Relaxed surfaces of NdCaAlO4 (Cmcm)

Miller indices refer to the conventional cell with roughly a = 5.2 Å, b = 12.2 Å, c = 5.2 Å. A slab's termination, or an adsorbate's site, needn't be the most stable one. Unless it was free, the lattice is the bulk crystal's, which may come from another functional.

A (010) slab (4 Al, 4 Ca, 4 Nd and 16 O atoms), relaxed in r2SCAN:
28
Lattice="5.2055 0 0 0 5.2091 0 0 0 25.612" pbc="T T F"
O 2.603 1.302 7.782
O 0 3.907 7.798
Nd 0 1.302 8.079
Ca 2.603 3.907 8.067
Al 2.603 1.302 9.723
O 1.299 0.009 9.773
O 3.906 0.009 9.773
O 1.299 2.596 9.773
O 3.906 2.596 9.773
Al 0 3.907 9.761
Ca 0 1.302 11.528
Nd 2.603 3.907 11.478
O 2.603 1.302 11.8
O 0 3.907 11.765
O 0 1.302 13.847
O 2.603 3.907 13.812
Nd 2.603 1.302 14.134
Ca 0 3.907 14.083
O 1.299 2.614 15.839
O 3.906 2.614 15.839
O 1.299 5.2 15.839
O 3.906 5.2 15.839
Al 0 1.302 15.851
Al 2.603 3.907 15.889
Ca 2.603 1.302 17.545
Nd 0 3.907 17.533
O 0 1.302 17.814
O 2.603 3.907 17.83

A (010) slab with OH added as an adsorbate (4 Al, 4 Ca, 1 H, 4 Nd and 17 O atoms, net moment 1 μB), relaxed in r2SCAN with the first 18 atoms held:
30
Lattice="5.2055 0 0 0 5.2091 0 0 0 25.612" pbc="T T F"
O 2.603 1.302 6.532
O 0 3.907 6.548
Nd 0 1.302 6.829
Ca 2.603 3.907 6.817
O 1.299 0.009 8.523
O 3.906 0.009 8.523
Al 2.603 1.302 8.473
O 1.299 2.596 8.523
O 3.906 2.596 8.523
Al 0 3.907 8.511
Nd 2.603 3.907 10.228
Ca 0 1.302 10.278
O 2.603 1.302 10.55
O 0 3.907 10.515
O 0 1.302 12.597
O 2.603 3.907 12.562
Ca 0 3.907 12.833
Nd 2.603 1.302 12.884
O 3.861 0.048 14.512
Al 5.197 1.276 14.51
O 3.967 2.654 14.549
O 1.244 5.134 14.597
O 1.348 2.526 14.704
Al 2.614 3.906 14.672
Ca 2.538 1.25 16.397
Nd 5.166 3.815 16.353
O 4.94 1.097 16.52
O 2.775 4.003 16.542
O 1.013 2.284 17.974
H 0.476 1.774 18.59
